Relaxed structures from a DFT study of the etch step (*Si)2(*SiH)GeH + HCl(g) → (*Si)2GeHCl + *SiH2 (HCl breaking the Ge-Si dimer bond; Ge in place of the reacting Si atom) on Si(100)-(2×1), with one H on each dimer atom

They can include metastable forms and reference structures, such as a clean host or a free molecule. Learned potentials proposed many of the starting structures, and made any amorphous part.

A slab (ClGeH25Si55), relaxed in r2SCAN+rVV10 with the first 32 atoms held:
82
Lattice="10.8715 0 0 0 10.8715 0 0 0 25" pbc="T T F"
H 0.806 0.806 6.005
H 6.239 0.804 6
H 1.912 1.912 6.005
H 7.35 1.914 6
H 3.524 3.524 6.005
H 8.957 3.522 6
H 4.63 4.63 6.005
H 10.068 4.632 6
H 0.804 6.239 6
H 6.242 6.242 6.005
H 7.348 7.348 6.005
H 1.914 7.35 6
H 3.522 8.957 6
H 8.959 8.959 6.005
H 4.632 10.068 6
H 10.066 10.066 6.005
Si 0 0 6.928
Si 5.436 0 6.928
Si 2.718 2.718 6.928
Si 8.154 2.718 6.928
Si 0 5.436 6.928
Si 5.436 5.436 6.928
Si 2.718 8.154 6.928
Si 8.154 8.154 6.928
Si 4.077 1.359 8.287
Si 9.513 1.359 8.287
Si 1.359 4.077 8.287
Si 6.795 4.077 8.287
Si 4.077 6.795 8.287
Si 9.513 6.795 8.287
Si 1.359 9.513 8.287
Si 6.795 9.513 8.287
Si 8.131 0.023 9.642
Si 5.461 2.693 9.647
Si 10.868 2.734 9.642
Si 8.157 5.421 9.641
Si 2.693 5.461 9.645
Si 0.024 8.129 9.644
Si 5.42 8.158 9.642
Si 2.733 10.869 9.641
Si 4.075 4.078 10.92
Si 9.513 9.512 10.916
Si 1.384 1.386 10.962
Si 9.51 4.076 11.034
Si 6.768 6.769 10.962
Si 4.078 9.516 11.034
Si 6.798 1.356 11.086
Si 1.359 6.794 11.089
Si 0.004 0.004 12.232
Si 8.149 8.149 12.232
Si 2.762 2.754 12.302
Si 5.399 5.391 12.302
Si 8.186 2.729 12.451
Si 10.834 5.425 12.45
Si 2.729 8.191 12.45
Si 5.425 10.84 12.451
Si 9.59 1.284 13.717
Si 4.033 1.39 13.734
Si 1.361 3.991 13.727
Si 6.763 4.121 13.733
Si 4.162 6.792 13.727
Si 9.431 6.87 13.721
Si 6.869 9.435 13.717
Si 1.283 9.594 13.721
Si 10.356 8.669 14.931
Si 8.656 10.369 14.928
Si 2.216 0.498 14.955
Si 0.496 2.19 14.97
Ge 2.489 5.664 15.008
Si 7.655 5.937 14.954
Si 5.963 7.657 14.969
Si 5.535 2.618 15.054
H 1.422 6.73 15.32
H 6.515 1.639 15.612
H 4.863 3.292 16.189
H 2.583 0.11 16.348
H 8.043 5.57 16.348
H 10.714 8.312 16.334
H 8.289 10.736 16.326
H 0.11 2.569 16.359
H 5.584 8.043 16.358
Cl 3.079 5.077 17.026

A slab (GeH24Si55), relaxed in r2SCAN+rVV10 with the first 32 atoms held:
80
Lattice="10.8715 0 0 0 10.8715 0 0 0 27.5" pbc="T T F"
H 0.806 0.806 6.005
H 6.239 0.804 6
H 1.912 1.912 6.005
H 7.35 1.914 6
H 3.524 3.524 6.005
H 8.957 3.522 6
H 4.63 4.63 6.005
H 10.068 4.632 6
H 0.804 6.239 6
H 6.242 6.242 6.005
H 7.348 7.348 6.005
H 1.914 7.35 6
H 3.522 8.957 6
H 8.959 8.959 6.005
H 4.632 10.068 6
H 10.066 10.066 6.005
Si 0 0 6.928
Si 5.436 0 6.928
Si 2.718 2.718 6.928
Si 8.154 2.718 6.928
Si 0 5.436 6.928
Si 5.436 5.436 6.928
Si 2.718 8.154 6.928
Si 8.154 8.154 6.928
Si 4.077 1.359 8.287
Si 9.513 1.359 8.287
Si 1.359 4.077 8.287
Si 6.795 4.077 8.287
Si 4.077 6.795 8.287
Si 9.513 6.795 8.287
Si 1.359 9.513 8.287
Si 6.795 9.513 8.287
Si 8.13 0.024 9.643
Si 5.457 2.696 9.644
Si 10.849 2.741 9.643
Si 8.177 5.412 9.642
Si 2.694 5.459 9.644
Si 0.024 8.13 9.643
Si 5.413 8.176 9.643
Si 2.741 10.848 9.642
Si 1.36 1.358 10.917
Si 4.075 4.078 10.921
Si 6.795 6.793 10.917
Si 9.513 9.512 10.915
Si 6.793 1.36 11.084
Si 9.512 4.076 11.081
Si 1.359 6.794 11.086
Si 4.077 9.513 11.082
Si -0.001 -0.001 12.231
Si 2.716 2.718 12.236
Si 5.436 5.437 12.236
Si 8.154 8.154 12.231
Si 5.434 0 12.483
Si 8.154 2.719 12.483
Si 10.868 5.435 12.485
Si 2.718 8.157 12.485
Si 9.586 1.279 13.722
Si 3.999 1.433 13.727
Si 1.418 3.987 13.722
Si 6.721 4.154 13.727
Si 4.166 6.735 13.722
Si 9.435 6.872 13.725
Si 6.875 9.439 13.722
Si 1.281 9.59 13.725
Si 2.207 0.507 14.946
Si 0.498 2.203 14.945
Si 7.646 5.946 14.946
Si 5.95 7.656 14.945
Si 10.363 8.662 14.943
Si 8.66 10.364 14.942
Si 4.952 3.202 14.951
Ge 3.222 4.931 14.98
H 2.584 0.128 16.34
H 0.12 2.584 16.338
H 5.337 2.817 16.34
H 8.025 5.569 16.34
H 5.569 8.033 16.338
H 10.741 8.284 16.338
H 8.281 10.744 16.335
H 2.832 5.321 16.413

A slab (ClGeH25Si55), relaxed in r2SCAN+rVV10 with the first 32 atoms held:
82
Lattice="10.8715 0 0 0 10.8715 0 0 0 27.5" pbc="T T F"
H 0.806 0.806 6.005
H 6.239 0.804 6
H 1.912 1.912 6.005
H 7.35 1.914 6
H 3.524 3.524 6.005
H 8.957 3.522 6
H 4.63 4.63 6.005
H 10.068 4.632 6
H 0.804 6.239 6
H 6.242 6.242 6.005
H 7.348 7.348 6.005
H 1.914 7.35 6
H 3.522 8.957 6
H 8.959 8.959 6.005
H 4.632 10.068 6
H 10.066 10.066 6.005
Si 0 0 6.928
Si 5.436 0 6.928
Si 2.718 2.718 6.928
Si 8.154 2.718 6.928
Si 0 5.436 6.928
Si 5.436 5.436 6.928
Si 2.718 8.154 6.928
Si 8.154 8.154 6.928
Si 4.077 1.359 8.287
Si 9.513 1.359 8.287
Si 1.359 4.077 8.287
Si 6.795 4.077 8.287
Si 4.077 6.795 8.287
Si 9.513 6.795 8.287
Si 1.359 9.513 8.287
Si 6.795 9.513 8.287
Si 8.129 0.024 9.643
Si 5.457 2.696 9.645
Si 10.851 2.74 9.643
Si 8.178 5.412 9.641
Si 2.695 5.458 9.644
Si 0.024 8.129 9.643
Si 5.413 8.177 9.643
Si 2.742 10.849 9.642
Si 1.361 1.358 10.918
Si 4.073 4.077 10.923
Si 6.797 6.795 10.915
Si 9.512 9.512 10.914
Si 6.792 1.36 11.085
Si 9.513 4.076 11.081
Si 1.359 6.793 11.086
Si 4.078 9.514 11.081
Si 2.717 2.715 12.242
Si 5.438 5.438 12.231
Si 8.154 8.155 12.231
Si 10.87 10.87 12.229
Si 5.433 0 12.487
Si 8.155 2.719 12.482
Si 10.868 5.435 12.486
Si 2.715 8.16 12.482
Si 9.587 1.279 13.719
Si 3.996 1.429 13.737
Si 1.411 3.98 13.726
Si 6.723 4.156 13.722
Si 4.173 6.745 13.713
Si 9.434 6.874 13.725
Si 6.876 9.441 13.723
Si 1.28 9.594 13.723
Si 7.647 5.945 14.946
Si 5.953 7.657 14.947
Si 10.364 8.663 14.943
Si 8.662 10.366 14.943
Si 2.204 0.503 14.959
Si 0.492 2.199 14.956
Si 4.962 3.198 14.952
Ge 3.232 4.931 14.954
H 2.58 0.102 16.344
H 0.092 2.586 16.339
H 5.351 2.833 16.344
H 8.026 5.566 16.339
H 5.564 8.032 16.338
H 10.744 8.283 16.336
H 8.283 10.747 16.336
H 2.843 5.347 16.393
H 2.767 3.901 17.63
Cl 2.692 2.813 18.316

A slab (ClGeH25Si55), relaxed in r2SCAN+rVV10 with the first 32 atoms held:
82
Lattice="10.8715 0 0 0 10.8715 0 0 0 27.5" pbc="T T F"
H 0.806 0.806 6.005
H 6.239 0.804 6
H 1.912 1.912 6.005
H 7.35 1.914 6
H 3.524 3.524 6.005
H 8.957 3.522 6
H 4.63 4.63 6.005
H 10.068 4.632 6
H 0.804 6.239 6
H 6.242 6.242 6.005
H 7.348 7.348 6.005
H 1.914 7.35 6
H 3.522 8.957 6
H 8.959 8.959 6.005
H 4.632 10.068 6
H 10.066 10.066 6.005
Si 0 0 6.928
Si 5.436 0 6.928
Si 2.718 2.718 6.928
Si 8.154 2.718 6.928
Si 0 5.436 6.928
Si 5.436 5.436 6.928
Si 2.718 8.154 6.928
Si 8.154 8.154 6.928
Si 4.077 1.359 8.287
Si 9.513 1.359 8.287
Si 1.359 4.077 8.287
Si 6.795 4.077 8.287
Si 4.077 6.795 8.287
Si 9.513 6.795 8.287
Si 1.359 9.513 8.287
Si 6.795 9.513 8.287
Si 8.129 0.024 9.643
Si 5.457 2.696 9.645
Si 10.85 2.74 9.643
Si 8.178 5.412 9.642
Si 2.694 5.458 9.644
Si 0.024 8.129 9.644
Si 5.413 8.176 9.643
Si 2.741 10.849 9.642
Si 1.36 1.359 10.918
Si 4.074 4.077 10.922
Si 6.797 6.794 10.915
Si 9.512 9.512 10.915
Si 6.792 1.36 11.084
Si 9.514 4.077 11.082
Si 1.359 6.793 11.086
Si 4.077 9.514 11.081
Si 10.87 -0.001 12.229
Si 2.713 2.718 12.241
Si 5.437 5.439 12.231
Si 8.154 8.154 12.231
Si 5.434 -0.001 12.485
Si 8.157 2.717 12.482
Si 10.869 5.434 12.488
Si 2.717 8.158 12.482
Si 9.589 1.279 13.723
Si 3.993 1.427 13.731
Si 1.414 3.984 13.731
Si 6.73 4.161 13.721
Si 4.169 6.739 13.716
Si 9.436 6.874 13.725
Si 6.876 9.44 13.723
Si 1.28 9.591 13.721
Si 4.949 3.213 14.927
Si 7.648 5.95 14.948
Si 5.949 7.657 14.946
Si 10.366 8.662 14.943
Si 8.663 10.365 14.943
Si 2.203 0.5 14.955
Si 0.495 2.2 14.958
Ge 3.217 4.944 14.978
H 2.585 0.099 16.339
H 0.101 2.581 16.345
H 5.35 2.831 16.325
H 8.027 5.567 16.34
H 5.563 8.034 16.338
H 10.745 8.283 16.336
H 8.283 10.744 16.335
H 2.845 5.339 16.412
H 3.907 2.767 17.585
Cl 2.851 2.675 18.312

A slab (ClGeH25Si55), relaxed in r2SCAN+rVV10 with the first 32 atoms held:
82
Lattice="10.8715 0 0 0 10.8715 0 0 0 27.5" pbc="T T F"
H 0.806 0.806 6.005
H 6.239 0.804 6
H 1.912 1.912 6.005
H 7.35 1.914 6
H 3.524 3.524 6.005
H 8.957 3.522 6
H 4.63 4.63 6.005
H 10.068 4.632 6
H 0.804 6.239 6
H 6.242 6.242 6.005
H 7.348 7.348 6.005
H 1.914 7.35 6
H 3.522 8.957 6
H 8.959 8.959 6.005
H 4.632 10.068 6
H 10.066 10.066 6.005
Si 0 0 6.928
Si 5.436 0 6.928
Si 2.718 2.718 6.928
Si 8.154 2.718 6.928
Si 0 5.436 6.928
Si 5.436 5.436 6.928
Si 2.718 8.154 6.928
Si 8.154 8.154 6.928
Si 4.077 1.359 8.287
Si 9.513 1.359 8.287
Si 1.359 4.077 8.287
Si 6.795 4.077 8.287
Si 4.077 6.795 8.287
Si 9.513 6.795 8.287
Si 1.359 9.513 8.287
Si 6.795 9.513 8.287
Si 8.131 0.023 9.642
Si 5.461 2.693 9.647
Si 10.868 2.734 9.642
Si 8.157 5.421 9.641
Si 2.693 5.461 9.645
Si 0.024 8.129 9.644
Si 5.42 8.158 9.642
Si 2.733 10.869 9.641
Si 4.075 4.078 10.92
Si 9.513 9.512 10.916
Si 1.384 1.385 10.962
Si 9.51 4.076 11.034
Si 6.768 6.769 10.962
Si 4.078 9.515 11.034
Si 6.798 1.356 11.086
Si 1.359 6.794 11.089
Si 0.004 0.004 12.232
Si 8.149 8.149 12.232
Si 2.762 2.754 12.302
Si 5.399 5.391 12.302
Si 8.186 2.729 12.451
Si 10.834 5.425 12.45
Si 2.729 8.191 12.45
Si 5.425 10.84 12.451
Si 9.59 1.284 13.717
Si 4.033 1.39 13.734
Si 1.361 3.991 13.727
Si 6.763 4.121 13.733
Si 4.162 6.792 13.727
Si 9.431 6.87 13.721
Si 6.869 9.435 13.717
Si 1.283 9.593 13.721
Si 10.356 8.669 14.931
Si 8.656 10.369 14.928
Si 2.216 0.498 14.955
Si 0.496 2.19 14.97
Ge 2.489 5.664 15.008
Si 7.655 5.937 14.954
Si 5.963 7.657 14.969
Si 5.535 2.618 15.054
H 1.422 6.73 15.32
H 6.515 1.639 15.612
H 4.863 3.292 16.189
H 2.583 0.11 16.348
H 8.043 5.57 16.348
H 10.714 8.312 16.334
H 8.289 10.736 16.326
H 0.11 2.569 16.359
H 5.584 8.043 16.358
Cl 3.079 5.077 17.026
